Relaxed structures from a DFT study of P on N's site in InAl7N8 (Cm)

They can include metastable forms and reference structures, such as a clean host or a free molecule. Learned potentials proposed many of the starting structures, and made any amorphous part.

A periodic cell (Al56In8N63P, charge +5, atomic moments summing to 0.4 μB), relaxed in r2SCAN:
128
Lattice="-10.1702 -6.3149 -0.003 10.1702 -6.3149 0.003 0.0301 -6.3149 10.9582" pbc="T T T"
N 2.013 -9.504 0.002
N -7.902 -6.356 0.04
Al 5.039 -6.375 0.021
N 7.024 -6.368 0.008
N 2.103 -6.342 0.012
N 1.934 -3.215 0.004
N -2.892 -3.11 0.003
N -2.993 -9.342 0.236
P -3.375 -7.699 0.908
Al -2.707 -11.208 0.969
Al 2.55 -10.978 1.03
N -0.761 -10.818 1.046
Al -8.27 -7.961 0.965
Al 2.58 -7.896 0.962
Al 7.718 -7.897 0.97
N 4.455 -7.812 1.024
N -5.083 -7.699 0.96
N -5.766 -4.81 1.043
Al 2.528 -4.802 0.977
Al -2.468 -4.641 0.963
N -0.619 -4.623 1.03
N -0.431 -1.639 0.995
N -0.352 -8.06 1.062
N 4.439 -4.903 1.051
Al -1.593 -9.16 1.694
N -3.115 -7.971 2.673
N -3.152 -4.797 2.722
N -3.171 -11.068 2.785
Al 0.012 -11.067 2.811
N 1.889 -11.028 2.792
N -8.264 -7.923 2.806
N 2.031 -7.912 2.813
Al 5.11 -7.893 2.761
N 7.053 -7.884 2.751
Al 0.196 -7.808 2.828
Al -5.066 -4.767 2.757
Al 5.06 -4.778 2.796
Al 0.037 -4.707 2.777
N 1.944 -4.729 2.78
Al -0.031 -14.227 2.853
Al -5.133 -7.901 2.855
N -0.805 -9.43 3.438
N -5.788 -6.331 3.507
N 4.433 -6.333 3.549
N -0.71 -3.17 3.53
Al -2.492 -12.666 3.699
N -0.581 -12.619 3.68
Al 2.494 -12.631 3.682
Al -7.579 -9.494 3.68
N -5.641 -9.484 3.675
Al 2.661 -9.474 3.687
N 4.569 -9.498 3.675
Al 7.577 -9.487 3.674
Al -2.417 -6.289 3.653
N -0.526 -6.302 3.67
Al 2.56 -6.309 3.696
Al -2.716 -9.567 3.842
In 0.027 -15.785 5.493
In -5.061 -12.636 5.513
N -2.951 -12.629 5.51
Al 0.002 -12.627 5.542
N 1.943 -12.631 5.507
In 5.105 -12.621 5.491
N -8.031 -9.469 5.491
In 0.024 -9.456 5.469
N 2.123 -9.482 5.479
Al 5.1 -9.475 5.53
N 7.041 -9.468 5.521
N -2.951 -6.315 5.451
Al 0.018 -6.298 5.533
N 1.958 -6.314 5.518
Al -5.145 -9.472 5.576
N -3.189 -9.464 5.584
Al -2.516 -14.21 6.448
Al 2.56 -14.202 6.445
Al 2.57 -11.059 6.434
Al -7.614 -11.048 6.431
Al 7.647 -11.041 6.442
Al -2.525 -7.864 6.445
Al 2.57 -7.903 6.42
N -0.644 -14.092 6.502
Al -2.523 -11.057 6.45
N -0.649 -11.142 6.47
N -5.745 -10.948 6.51
N 4.449 -10.935 6.498
N -5.736 -7.987 6.504
N 4.444 -8.02 6.505
N -0.651 -7.774 6.47
N -0.653 -4.845 6.489
Al 0.035 -14.185 8.222
Al 5.103 -14.213 8.238
N -8.269 -11.052 8.241
Al 0.028 -11.062 8.208
N 1.927 -11.081 8.234
Al -5.082 -11.023 8.237
N -3.174 -11.007 8.232
Al 5.095 -11.037 8.232
Al 10.169 -11.042 8.209
N -3.149 -7.886 8.238
Al -0.004 -7.882 8.21
N 1.896 -7.893 8.224
Al 5.082 -7.895 8.237
N -3.172 -14.191 8.311
N 1.934 -14.2 8.254
N 7.018 -10.988 8.298
Al -7.627 -12.638 9.015
Al -2.531 -12.561 9.032
N -0.676 -12.624 8.989
N -5.733 -9.466 9.009
N 4.378 -9.458 8.983
N -0.677 -6.297 8.992
Al 2.568 -15.788 9.099
N -5.713 -12.625 9.108
Al 2.609 -12.635 9.138
Al 7.587 -12.621 9.108
Al -2.471 -9.453 9.108
N -0.556 -9.475 9.111
Al 2.477 -9.486 9.086
N -0.559 -15.771 9.159
Al -2.46 -15.734 9.164
N 4.536 -12.62 9.152
In 0.003 -18.8 10.913
Al 0.195 -15.751 10.877
In 4.912 -9.568 10.927
In -4.992 -9.487 10.946
Al -0.023 -9.53 10.919
Al -5.796 -12.602 10.955
In -0.001 -12.642 10.95

A periodic cell (Al28In4N31P, charge +6), relaxed in r2SCAN:
64
Lattice="-5.0701 6.3149 5.4776 5.0701 6.3149 -5.4776 -5.1002 6.3149 -5.4806" pbc="T T T"
Al -0.025 10.982 -8.164
N -0.749 9.424 -7.451
Al -2.631 9.396 -7.319
Al 2.587 9.387 -7.321
Al -2.51 12.539 -7.334
N -0.632 12.571 -7.31
Al -2.829 15.779 -7.091
N -3.21 9.434 -5.484
In -0.035 9.401 -5.515
N -3.006 12.598 -5.518
Al -0.11 12.62 -5.478
N -3.263 15.734 -5.358
N 2.158 9.259 -5.321
P 2.454 7.66 -4.637
Al -2.535 11.005 -4.61
N -0.742 7.778 -4.474
Al -2.611 7.925 -4.512
N -5.933 7.983 -4.454
N -5.853 10.861 -4.475
N -0.646 11.115 -4.507
Al -2.577 14.164 -4.544
N -5.8 14.258 -4.469
N -5.724 17.25 -4.46
Al -6.749 9.49 -3.634
N 1.98 7.889 -2.942
Al -0.044 4.718 -2.761
Al -0.066 7.825 -2.778
N -3.161 10.997 -2.764
Al -0.019 10.982 -2.774
N 1.87 4.705 -2.726
N -3.219 7.893 -2.738
Al -5.03 11.092 -2.688
Al -5.131 14.188 -2.734
N -3.204 14.174 -2.711
N -3.199 4.65 -2.631
Al -5.07 7.784 -2.644
Al -2.46 12.594 -2.176
N -0.708 6.278 -1.986
N -5.891 9.437 -2.022
N -0.646 12.579 -1.977
N -0.598 3.111 -1.858
Al -2.596 6.296 -1.878
Al -2.47 9.438 -1.856
Al -7.638 12.597 -1.943
N -0.52 9.414 -1.829
N -5.721 12.596 -1.847
Al 0.026 3.162 -0.119
N -3.233 6.389 -0.075
In -0.008 6.298 -0.033
In -5.088 9.446 -0.02
N -2.979 9.484 -0.045
In -10.119 12.577 -0.03
N -7.966 12.576 -0.02
Al -5.847 12.582 0.008
Al -0.084 9.409 0.057
Al -2.706 4.938 0.81
Al -2.56 7.88 0.914
N -5.783 7.764 0.976
Al -7.693 10.946 1.047
N -5.818 11.074 1.004
Al -2.431 10.784 1.111
N -3.117 4.611 2.658
N -3.195 7.834 2.71
Al -5.081 7.86 2.693

A periodic cell (Al56In8N63P, charge +6), relaxed in r2SCAN:
128
Lattice="-10.1702 -6.3149 -0.003 10.1702 -6.3149 0.003 0.0301 -6.3149 10.9582" pbc="T T T"
N -2.946 -9.454 0.011
Al 0.019 -9.476 0.007
N 1.943 -9.449 0.018
N -7.941 -6.33 0.004
Al -5.86 -6.326 0.003
N 2.121 -6.303 0.014
N 1.904 -3.183 0.027
N -2.912 -3.298 0.174
Al 7.454 -7.656 0.859
P -2.624 -4.893 0.869
Al -2.512 -11.039 0.952
N -0.619 -10.951 1.01
Al 2.484 -10.973 1.002
Al -7.651 -7.976 1.002
N -0.593 -7.993 1.036
Al 2.581 -7.883 0.955
N -5.778 -7.817 1.035
N 4.495 -7.773 0.987
N -5.793 -4.816 1.015
N 4.435 -4.826 1.018
Al 2.579 -4.746 0.963
N -0.721 -1.73 1.03
N -0.83 -4.604 1.054
Al -2.383 -8.187 1.167
Al -1.617 -3.097 1.874
N -3.086 -4.709 2.566
N -3.15 -11.083 2.748
Al 5.022 -11.082 2.728
N 7.084 -7.965 2.699
Al 5.066 -7.88 2.744
Al 0.081 -14.119 2.845
Al 0.009 -11.012 2.778
N 1.918 -11.025 2.789
N -8.251 -7.915 2.784
Al -5.104 -7.885 2.763
N -3.179 -7.879 2.778
Al 0.076 -7.935 2.793
N 1.972 -7.92 2.765
Al 5.095 -4.753 2.754
N 1.917 -4.726 2.761
Al 0.073 -4.821 2.865
N -0.709 -9.462 3.521
N -5.761 -6.31 3.514
N 4.423 -6.326 3.511
N -0.781 -3.17 3.491
Al -2.461 -12.604 3.674
N -0.562 -12.605 3.683
Al 2.518 -12.611 3.681
Al -7.542 -9.484 3.671
N -5.638 -9.479 3.659
Al -2.59 -9.505 3.704
Al 2.625 -9.475 3.675
N 4.61 -9.487 3.672
Al -2.443 -6.384 3.679
N -0.555 -6.351 3.677
Al 2.538 -6.333 3.67
Al 7.353 -9.45 3.879
In 0.027 -15.782 5.518
In -5.077 -12.625 5.483
N -2.958 -12.644 5.477
Al 0.012 -12.617 5.54
N 1.947 -12.631 5.508
In 5.095 -12.631 5.492
N -8.054 -9.467 5.469
Al -5.1 -9.47 5.516
N -3.152 -9.465 5.509
In 0.043 -9.473 5.481
N 2.155 -9.476 5.484
N -2.958 -6.296 5.461
Al 0.014 -6.327 5.543
N 1.949 -6.315 5.499
Al 5.003 -9.477 5.584
N 6.968 -9.485 5.62
Al -2.535 -14.206 6.438
Al 2.573 -14.204 6.433
Al 2.562 -11.058 6.44
Al -7.609 -11.047 6.415
Al -2.526 -11.029 6.38
Al -2.527 -7.893 6.427
Al 2.558 -7.895 6.427
N -0.664 -14.088 6.499
N -0.658 -11.161 6.499
Al 7.644 -11.077 6.472
N 4.427 -10.955 6.515
N -5.737 -10.933 6.483
N -5.724 -8.011 6.491
N 4.428 -7.989 6.513
N -0.657 -7.785 6.487
N -0.655 -4.849 6.481
Al 0.039 -14.209 8.229
N 1.928 -14.187 8.24
Al 5.084 -14.215 8.231
Al 0.04 -11.056 8.208
N 1.92 -11.067 8.247
Al 10.172 -11.054 8.229
N -8.266 -11.05 8.222
Al -5.112 -11.035 8.216
N -3.181 -11.022 8.237
Al 5.091 -11.032 8.242
Al -0.002 -7.871 8.207
N 1.897 -7.897 8.232
Al 5.066 -7.911 8.247
N -3.175 -14.217 8.259
N 7.013 -11.019 8.253
N -3.156 -7.917 8.277
Al -2.476 -12.616 8.792
Al -7.631 -12.63 9.016
N -0.674 -12.615 9.023
N -5.763 -9.473 8.991
N 4.4 -9.466 9.01
N -0.672 -6.32 9.023
Al -2.459 -15.785 9.131
N -0.552 -15.777 9.146
Al 2.508 -15.779 9.114
N -5.695 -12.624 9.113
Al 2.613 -12.626 9.112
N 4.519 -12.625 9.133
Al 7.6 -12.602 9.091
Al -2.463 -9.486 9.081
N -0.577 -9.478 9.126
Al 2.526 -9.48 9.103
In -5.029 -15.775 10.949
In -10.075 -12.616 10.938
N 6.998 -12.522 10.914
In -5.098 -9.491 10.929
Al 0.08 -9.453 10.853
In 0.071 -12.646 10.95
Al 5.035 -12.579 10.951

A periodic cell (Al28In4N31P, charge +6), relaxed in r2SCAN:
64
Lattice="-5.0701 6.3149 5.4776 5.0701 6.3149 -5.4776 -5.1002 6.3149 -5.4806" pbc="T T T"
Al -0.019 11.044 -8.115
N -0.723 9.49 -7.356
Al -2.51 12.629 -7.281
Al -2.596 9.481 -7.232
N -0.604 12.629 -7.235
Al -2.596 15.777 -7.232
N -2.87 6.314 -5.471
Al -0.852 6.314 -5.399
In 4.954 6.314 -5.372
N -3.225 9.442 -5.432
Al -5.141 9.484 -5.427
In -0.033 9.483 -5.403
N 2.067 9.495 -5.427
N -2.99 12.629 -5.42
Al -0.018 12.629 -5.435
Al -5.141 15.775 -5.427
N -3.225 15.817 -5.432
Al -2.678 10.98 -4.637
Al -2.679 14.278 -4.636
N -0.749 7.834 -4.406
N -5.745 8.025 -4.404
Al -2.63 7.955 -4.429
N -5.737 10.945 -4.441
N -5.737 14.313 -4.441
N -5.745 17.234 -4.404
Al 2.619 8.186 -4.297
N -0.794 11.23 -4.309
Al -1.57 12.629 -3.174
Al -0.05 4.788 -2.689
N 1.879 4.755 -2.652
Al -0.05 7.84 -2.689
N 1.879 7.874 -2.652
Al 0.127 10.853 -2.681
Al -5.206 10.971 -2.715
Al -5.205 14.287 -2.715
N -3.209 4.669 -2.647
Al -5.089 7.899 -2.637
N -3.209 7.959 -2.647
N -3.109 11.263 -2.608
N -3.109 13.995 -2.608
N -0.166 12.629 -1.977
N -0.753 6.314 -1.93
N -5.793 9.453 -1.879
Al -8.276 12.629 -1.861
N -0.592 3.19 -1.761
Al -2.625 6.314 -1.796
N -0.592 9.438 -1.761
Al -2.48 3.154 -1.747
Al -2.48 9.475 -1.746
N -5.207 12.629 -1.7
P -3.5 12.629 -1.55
In -0.015 6.314 -0.009
N -3.004 9.448 0.05
N -3.179 6.314 0.065
In -5.104 9.46 0.074
Al -2.508 4.775 0.954
Al -2.508 7.854 0.955
Al -7.7 10.989 1.049
N -5.819 11.109 1.072
N -5.865 7.713 1.168
Al -2.452 10.757 1.181
N -3.089 4.673 2.754
N -3.089 7.956 2.753
Al -4.943 8.089 2.796

A periodic cell (Al56In8N63P, charge +6), relaxed in r2SCAN:
128
Lattice="-10.1702 -6.3149 -0.003 10.1702 -6.3149 0.003 0.0301 -6.3149 10.9582" pbc="T T T"
In -5.07 -9.479 0.011
Al 0.031 -9.472 0.035
In 5.101 -9.466 0.014
N 1.946 -9.449 0.009
In 0.001 -6.315 0
Al 5.09 -6.315 0.028
N 7.062 -6.315 0.013
Al 0.031 -3.156 0.035
N 1.945 -3.182 0.009
In 0.005 -12.629 0.065
Al -5.886 -6.315 0.055
Al -2.528 -11.088 0.956
N -0.636 -10.921 1.019
Al 2.499 -10.944 1.01
Al -7.672 -8.001 1.007
N -0.612 -8.008 1.025
Al 2.572 -7.865 0.956
Al 7.643 -7.856 0.959
N -5.794 -7.828 1.027
N 4.451 -7.774 1
N 4.45 -4.856 1
N -5.794 -4.802 1.027
Al 2.572 -4.765 0.956
N -0.612 -4.621 1.024
N -0.636 -1.707 1.018
Al -2.4 -8.185 1.13
Al -2.399 -4.444 1.131
N -3.186 -7.864 2.749
Al 5.071 -7.878 2.743
N -3.186 -4.765 2.749
Al 5.071 -4.752 2.743
N -3.17 -11.064 2.767
Al 5.056 -11.076 2.754
Al -0.017 -11.023 2.777
N 1.883 -11.032 2.778
N -8.288 -7.913 2.774
Al -5.115 -7.87 2.751
Al 0.037 -7.903 2.79
N 1.926 -7.915 2.76
N 7.001 -7.881 2.77
Al 10.153 -7.921 2.78
Al 0.037 -4.727 2.79
N 1.926 -4.716 2.76
N -0.725 -9.466 3.543
N -5.798 -6.315 3.512
N 4.385 -6.315 3.499
N -0.726 -3.163 3.542
Al -2.493 -12.63 3.629
Al -7.579 -9.475 3.647
N -5.662 -9.467 3.643
N 4.509 -9.478 3.647
Al 2.498 -6.316 3.639
N -0.588 -12.63 3.679
Al 2.488 -12.63 3.65
Al -2.609 -9.469 3.651
Al 2.592 -9.471 3.651
Al 7.561 -9.475 3.655
Al -2.463 -6.315 3.653
N -0.557 -6.315 3.663
In 5.058 -6.316 5.434
In 0.021 -15.767 5.488
N -2.957 -12.629 5.539
Al 0.038 -12.629 5.467
N 1.934 -12.63 5.516
In 0.022 -9.491 5.488
N 2.122 -9.498 5.487
Al 5.027 -9.513 5.473
N 6.981 -9.544 5.474
N -8.049 -9.447 5.484
Al -5.143 -9.432 5.469
N -3.189 -9.399 5.471
In -5.043 -6.316 5.454
N -2.935 -6.315 5.471
Al 0.002 -6.314 5.506
N 1.953 -6.315 5.498
Al -2.633 -14.331 6.244
Al -2.632 -10.928 6.244
Al 2.612 -14.201 6.427
Al 2.612 -11.059 6.428
Al 7.66 -11.083 6.43
Al -7.62 -11.042 6.388
Al -2.51 -7.861 6.428
Al 2.551 -7.903 6.392
N -5.725 -10.931 6.452
N 4.473 -10.95 6.496
N -5.697 -7.996 6.493
N 4.445 -8.014 6.456
N -0.635 -7.796 6.486
N -0.636 -4.832 6.485
N -0.754 -14.034 6.586
N -0.754 -11.224 6.586
Al -1.628 -12.629 7.623
N 2.025 -14.211 8.234
Al 5.131 -11.05 8.231
N -8.235 -11.028 8.209
Al -5.13 -10.954 8.154
N 2.024 -11.049 8.234
Al 10.162 -11.033 8.216
Al 5.04 -7.991 8.158
Al -5.04 -7.895 8.228
N -3.106 -7.946 8.247
Al -0.007 -7.911 8.213
N 1.936 -7.915 8.213
Al 0.185 -14.265 8.293
N -3.127 -14.026 8.262
N -3.126 -11.234 8.262
Al 0.185 -10.994 8.293
N 7.065 -10.998 8.25
N -0.45 -12.63 8.956
N -5.719 -9.475 9.006
N 4.451 -9.471 9.009
N -0.573 -6.314 9.021
Al 2.566 -15.779 9.14
Al -8.017 -12.629 9.055
Al 2.66 -12.63 9.139
N 4.584 -12.63 9.144
Al 7.644 -12.63 9.137
Al 2.566 -9.481 9.14
Al -2.412 -15.786 9.162
N -0.523 -15.777 9.155
N -5.196 -12.63 9.193
Al -2.411 -9.474 9.163
N -0.523 -9.482 9.155
P -3.466 -12.63 9.329
N -7.857 -12.63 10.913
N -2.926 -15.795 10.954
N 2.144 -12.63 10.954
N -2.925 -9.464 10.954

A periodic cell (Al28In4N31P, charge +5, atomic moments summing to 0.6 μB), relaxed in r2SCAN:
64
Lattice="-5.0701 6.3149 5.4776 5.0701 6.3149 -5.4776 -5.1002 6.3149 -5.4806" pbc="T T T"
Al -0.04 10.992 -8.156
N -0.743 9.42 -7.445
Al -2.624 9.43 -7.301
Al -2.542 12.644 -7.322
N -0.639 12.572 -7.304
Al -2.815 15.796 -7.022
N -3.208 9.442 -5.466
In -0.016 9.379 -5.506
N -3.014 12.588 -5.478
Al -0.107 12.609 -5.476
N 2.16 9.199 -5.438
N -3.271 15.779 -5.295
P 2.649 7.543 -5.223
N -5.904 7.93 -4.577
Al -2.536 11.016 -4.579
Al -2.587 7.941 -4.493
N -5.908 10.766 -4.455
N -0.642 11.098 -4.516
N -5.802 14.239 -4.475
Al -2.584 14.166 -4.542
N -5.741 17.25 -4.454
N -0.72 7.775 -4.436
Al -0.027 4.742 -2.756
Al -0.028 10.976 -2.778
N 1.877 4.741 -2.698
Al -5.081 7.772 -2.656
N -3.231 7.904 -2.73
Al 0.018 7.857 -2.73
Al -5.081 11.034 -2.716
N -3.181 11.025 -2.739
Al -5.128 14.185 -2.743
N -3.211 14.199 -2.744
N -3.205 4.694 -2.633
N 1.939 7.986 -2.63
N -5.904 9.415 -2.065
Al -2.466 12.636 -2.107
N -0.71 6.292 -1.974
N -0.617 12.583 -2.014
Al -2.48 3.107 -1.903
N -0.591 3.126 -1.877
Al -2.59 6.319 -1.855
Al -7.629 12.613 -1.937
N -5.715 12.585 -1.854
N -0.573 9.445 -1.806
Al -2.489 9.464 -1.844
Al 0.017 3.15 -0.117
In -5.103 9.437 -0.052
In -10.048 12.504 -0.079
In -0.01 6.251 -0.017
N -3.224 6.376 -0.043
N -2.994 9.496 -0.023
N -7.932 12.592 -0.008
Al -5.829 12.593 0.012
Al -0.096 9.406 0.062
Al -2.637 4.961 0.889
Al -2.562 7.893 0.925
N -5.783 7.764 0.966
N -5.792 11.078 1.001
Al -2.453 10.816 1.13
Al -7.667 10.971 1.068
Al -1.906 2.899 1.843
N -3.146 4.636 2.692
Al -5.073 7.871 2.682
N -3.185 7.86 2.723

A periodic cell (Al28In4N31P, charge +5, atomic moments summing to 0.4 μB), relaxed in r2SCAN:
64
Lattice="-5.0701 6.3149 5.4776 5.0701 6.3149 -5.4776 -5.1002 6.3149 -5.4806" pbc="T T T"
Al -0.023 11.04 -8.113
N -0.715 9.482 -7.347
Al -2.518 12.629 -7.267
Al -2.591 9.483 -7.25
N -0.604 12.629 -7.23
Al -2.591 15.774 -7.249
N -2.864 6.314 -5.473
Al -0.83 6.314 -5.392
In 4.916 6.314 -5.368
N -3.226 9.428 -5.44
N 2.086 9.419 -5.407
Al -5.152 9.472 -5.418
In -0.013 9.462 -5.398
N -2.98 12.629 -5.395
Al -5.152 15.786 -5.418
N -3.226 15.83 -5.44
Al -2.677 10.959 -4.645
Al -2.677 14.298 -4.643
N -0.756 7.832 -4.387
Al -2.638 7.948 -4.425
N -5.73 8.034 -4.388
N -5.741 10.944 -4.445
N -5.742 14.314 -4.445
N -5.73 17.223 -4.388
Al 2.578 7.946 -4.341
N -0.782 11.224 -4.322
Al -1.569 12.628 -3.219
Al -0.042 4.785 -2.671
Al -0.041 7.843 -2.671
Al 0.124 10.855 -2.68
Al -5.191 10.965 -2.725
N -3.131 11.229 -2.678
N -3.133 14.031 -2.678
Al -5.191 14.294 -2.726
N -3.207 4.673 -2.632
N 1.875 4.745 -2.608
Al -5.093 7.903 -2.636
N 1.876 7.883 -2.608
N -3.207 7.956 -2.632
N -0.188 12.628 -1.984
N -0.75 6.314 -1.917
N -5.785 9.461 -1.869
Al -8.277 12.629 -1.858
N -0.601 3.183 -1.757
Al -2.621 6.314 -1.784
N -0.601 9.445 -1.757
Al -2.488 3.142 -1.74
Al -2.487 9.487 -1.74
N -5.189 12.629 -1.704
P -3.472 12.629 -1.61
Al -5.073 6.314 0.038
In -0.012 6.314 0.004
N -3.167 6.314 0.078
In -5.083 9.48 0.08
N -2.985 9.525 0.071
Al -2.509 4.728 0.958
Al -2.51 7.9 0.958
Al -7.708 10.995 1.052
Al -2.493 10.996 1.137
N -5.826 11.111 1.091
N -5.853 7.718 1.156
N -3.095 4.678 2.756
N -3.096 7.951 2.755
Al -4.947 8.087 2.798

A periodic cell (Al56In8N63P, charge +5, atomic moments summing to 0.4 μB), relaxed in r2SCAN:
128
Lattice="-10.1702 -6.3149 -0.003 10.1702 -6.3149 0.003 0.0301 -6.3149 10.9582" pbc="T T T"
In 0.019 -12.629 0.028
In -5.055 -9.474 0.002
Al 0.002 -9.471 0.044
N 1.928 -9.454 0.001
N -2.946 -9.407 0.008
In -0.03 -6.314 0.029
Al 5.082 -6.315 0.024
N 7.045 -6.314 0.018
In -5.055 -3.157 0.002
N -2.947 -3.222 0.008
Al 0.003 -3.157 0.044
N 1.928 -3.176 0.002
Al -5.873 -6.315 0.06
Al -2.53 -11.046 0.946
Al 2.552 -7.87 0.945
Al 7.64 -7.897 0.949
Al 2.552 -4.76 0.945
N -0.639 -10.937 1.008
Al 2.491 -10.947 1
Al -7.679 -7.997 0.997
N -0.617 -8.029 1.038
N -5.799 -7.831 1.023
N 4.434 -7.783 0.983
N -5.801 -4.798 1.024
N 4.434 -4.847 0.983
N -0.616 -4.599 1.037
N -0.639 -1.691 1.008
Al -2.457 -7.931 1.066
Al -2.457 -4.698 1.066
N -3.183 -11.059 2.75
Al -5.113 -7.866 2.749
Al 5.061 -7.884 2.726
Al -5.113 -4.764 2.749
Al 5.06 -4.747 2.726
Al -0.03 -11.027 2.766
N 1.87 -11.038 2.768
N -8.3 -7.907 2.764
N -3.202 -7.869 2.78
Al 0.018 -7.91 2.785
N 1.915 -7.917 2.756
N 6.988 -7.885 2.753
Al 10.14 -7.917 2.769
N -3.202 -4.76 2.78
Al 0.018 -4.719 2.784
N 1.915 -4.712 2.756
N -0.729 -9.478 3.546
N -5.819 -6.315 3.509
N 4.368 -6.315 3.474
N -0.729 -3.152 3.546
Al -2.511 -12.63 3.599
Al 2.472 -12.63 3.643
Al -7.598 -9.469 3.637
N -5.684 -9.465 3.629
Al -2.614 -9.458 3.618
Al 2.572 -9.475 3.64
N 4.486 -9.48 3.631
Al 7.556 -9.487 3.621
Al 2.48 -6.315 3.624
N -0.6 -12.629 3.674
Al -2.488 -6.315 3.658
N -0.573 -6.314 3.663
Al 5.018 -9.52 5.449
Al -5.153 -9.425 5.446
In -5.051 -6.316 5.446
In 5.033 -6.315 5.41
In -0.005 -15.759 5.491
N -2.988 -12.63 5.486
Al 0.01 -12.63 5.465
N 1.912 -12.63 5.51
In -0.004 -9.5 5.491
N 2.095 -9.507 5.478
N 6.968 -9.545 5.46
N -8.075 -9.438 5.475
N -3.202 -9.4 5.458
N -2.947 -6.315 5.488
Al -0.021 -6.315 5.499
N 1.933 -6.315 5.486
Al -2.659 -14.319 6.214
Al -2.659 -10.941 6.214
Al 2.593 -14.2 6.42
Al 2.593 -11.06 6.42
Al 7.646 -11.076 6.434
Al -7.649 -11.037 6.369
N -5.757 -10.923 6.411
N 4.414 -8.022 6.414
Al -2.524 -7.868 6.431
Al 2.522 -7.908 6.372
N 4.455 -10.951 6.483
N -5.716 -7.994 6.481
N -0.646 -7.798 6.488
N -0.646 -4.832 6.488
N -0.786 -14.026 6.586
N -0.786 -11.233 6.587
Al -1.656 -12.63 7.639
Al -5.182 -10.936 8.114
Al 4.988 -8.01 8.117
N 2.003 -14.214 8.225
Al 5.109 -14.208 8.224
N -3.185 -14.021 8.204
N -3.184 -11.24 8.206
Al 5.109 -11.053 8.223
Al 10.163 -11.053 8.221
N -8.233 -11.042 8.204
N 2.003 -11.046 8.225
N -3.131 -7.952 8.25
Al -0.006 -7.892 8.218
N 1.938 -7.903 8.207
Al 0.163 -14.267 8.296
Al 0.163 -10.994 8.296
N 7.039 -10.993 8.252
Al -7.836 -12.63 9.034
N -0.467 -12.63 8.962
N -5.743 -9.468 8.999
N 4.427 -9.478 9.002
N -0.625 -6.315 9.011
N -0.537 -15.782 9.148
Al 2.544 -15.781 9.137
N -5.363 -12.63 9.116
Al 2.643 -12.63 9.137
N 4.561 -12.63 9.136
Al 7.619 -12.63 9.141
N -0.537 -9.477 9.148
Al 2.544 -9.479 9.137
Al -2.43 -15.786 9.17
P -3.561 -12.631 9.248
Al -2.43 -9.474 9.171
N -7.855 -12.63 10.909
N 2.125 -12.63 10.947

A periodic cell (Al28In4N31P, charge +5, atomic moments summing to 0.4 μB), relaxed in r2SCAN:
64
Lattice="-5.0701 6.3149 5.4776 5.0701 6.3149 -5.4776 -5.1002 6.3149 -5.4806" pbc="T T T"
Al -0.042 10.976 -8.183
N -0.745 9.417 -7.459
Al -2.63 9.423 -7.376
Al 2.587 9.381 -7.316
Al -2.513 12.543 -7.35
N -0.631 12.57 -7.315
Al -2.815 15.769 -7.066
N -3.198 9.437 -5.515
In -0.04 9.405 -5.524
N -3 12.59 -5.527
Al -0.108 12.62 -5.48
N 2.156 9.337 -5.309
N -3.261 15.714 -5.333
P 2.397 7.715 -4.608
Al -2.529 11.01 -4.601
N -0.731 7.775 -4.475
Al -2.608 7.92 -4.537
N -5.839 10.867 -4.469
N -0.637 11.113 -4.51
Al -2.575 14.128 -4.496
N -5.785 14.244 -4.462
N -5.727 17.24 -4.466
N -5.95 7.998 -4.447
Al -6.742 9.514 -3.618
N 1.974 7.933 -2.877
Al -0.03 4.721 -2.775
N 1.883 4.731 -2.803
Al -0.066 7.835 -2.767
N -3.22 7.877 -2.762
N -3.155 10.97 -2.793
Al -0.022 10.986 -2.77
Al -5.073 7.784 -2.653
Al -5.008 11.092 -2.688
N -3.188 14.13 -2.656
Al -5.112 14.178 -2.726
N -3.206 4.644 -2.634
N -0.709 6.277 -1.99
N -5.878 9.441 -2.014
N -0.632 12.576 -1.99
N -0.593 3.115 -1.86
Al -2.601 6.288 -1.883
Al -2.482 9.428 -1.867
Al -2.505 12.516 -1.941
Al -7.642 12.6 -1.937
N -0.533 9.415 -1.826
N -5.724 12.59 -1.85
Al 0.032 3.164 -0.119
N -3.23 6.386 -0.077
N -2.973 9.427 -0.059
In 0 6.292 -0.038
In -5.073 9.439 -0.012
N -7.972 12.573 -0.021
Al -5.807 12.572 0.006
In 0.027 12.578 -0.03
Al -0.09 9.406 0.066
Al -2.714 4.935 0.81
Al -2.55 7.881 0.918
Al -2.48 10.923 0.92
N -5.782 7.759 0.974
Al -7.702 10.944 1.044
N -5.828 11.065 1.002
N -3.108 4.609 2.67
Al -5.089 7.845 2.694
N -3.195 7.833 2.705

A periodic cell (Al28In4N31P, charge +6), relaxed in HSE06:
64
Lattice="-5.0701 6.3149 5.4776 5.0701 6.3149 -5.4776 -5.1002 6.3149 -5.4806" pbc="T T T"
Al 0.136 11.179 -8.029
N -0.84 9.568 -7.566
Al -2.61 15.833 -7.381
Al -2.491 12.697 -7.346
N -0.597 12.703 -7.294
Al -2.752 9.414 -7.19
N -2.857 6.291 -5.457
Al -0.854 6.375 -5.496
In 4.978 6.371 -5.518
In -0.049 9.487 -5.528
N 2.059 9.462 -5.52
N -3.027 12.642 -5.531
Al -0.071 12.642 -5.453
N -3.066 15.742 -5.534
N -3.243 9.506 -5.43
Al -2.582 11.075 -4.575
Al -2.54 14.191 -4.59
N -0.774 7.877 -4.49
N -5.726 8.034 -4.468
N -5.803 11.014 -4.496
N -0.712 11.171 -4.523
N -5.897 14.495 -4.497
N -5.19 17.215 -4.457
Al -2.644 7.997 -4.436
Al 2.618 8.131 -4.398
N 2.025 4.757 -2.941
Al -0.042 7.912 -2.792
Al -5.139 11.098 -2.76
Al -0.037 11.071 -2.795
N -3.222 14.267 -2.773
N -3.071 4.756 -2.654
Al -0.098 4.789 -2.666
N 1.876 7.9 -2.747
Al -5.076 7.964 -2.704
N -3.222 11.077 -2.738
Al -5.127 14.231 -2.734
N -3.19 7.997 -2.626
Al -2.538 12.663 -2.165
N -0.683 6.371 -1.972
N -5.803 9.534 -2.012
N -0.718 12.653 -1.984
N -0.594 9.504 -1.866
Al -7.683 12.617 -1.934
N -5.76 12.684 -1.879
Al -2.471 3.162 -1.838
N -0.555 3.19 -1.83
Al -2.556 6.389 -1.825
Al -2.49 9.585 -1.81
Al 0.148 9.399 -0.183
In -5.274 9.452 -0.059
Al -0.059 3.231 0.042
N -3.2 6.326 -0.02
In -0.031 6.382 0
N -2.931 9.805 0.189
P -3.413 11.361 0.847
Al -2.573 4.765 0.906
Al -2.692 7.793 0.94
N -5.098 11.308 0.927
N -5.734 7.799 1.015
Al -8.261 10.993 0.966
Al -1.528 9.906 1.604
N -3.218 4.759 2.703
Al -5.106 7.923 2.743
N -3.208 7.914 2.745
